Relaxed point defects in Ti3CoB2 (Amm2)

Each is one defect in a periodic cell, named by the atoms that it adds and removes. Nearby atoms may have rearranged, and its site needn't be the most stable one. Unless it was free, the lattice is the bulk crystal's, which may come from another functional.

One interstitial H atom (B4Co2HTi6, net moment 0.8 μB), relaxed in PBE with the lattice free:
13
Lattice="-6.0488 0 0 9.0733 3.2126 -0.0004 18.1465 8.0323 -7.2254" pbc="T T T"
B 19.661 9.622 -6.708
B 22.685 9.622 -6.708
Ti 15.124 8.016 -5.963
Ti 18.149 8.016 -5.935
Co 10.607 6.41 -4.409
Co 13.593 6.41 -4.409
Ti 9.076 4.733 -3.023
Ti 6.051 4.871 -3.031
H 6.051 3.198 -2.257
Ti 4.532 3.196 -1.195
Ti 7.57 3.196 -1.195
B 0.002 1.57 -0.412
B 3.027 1.61 -0.411
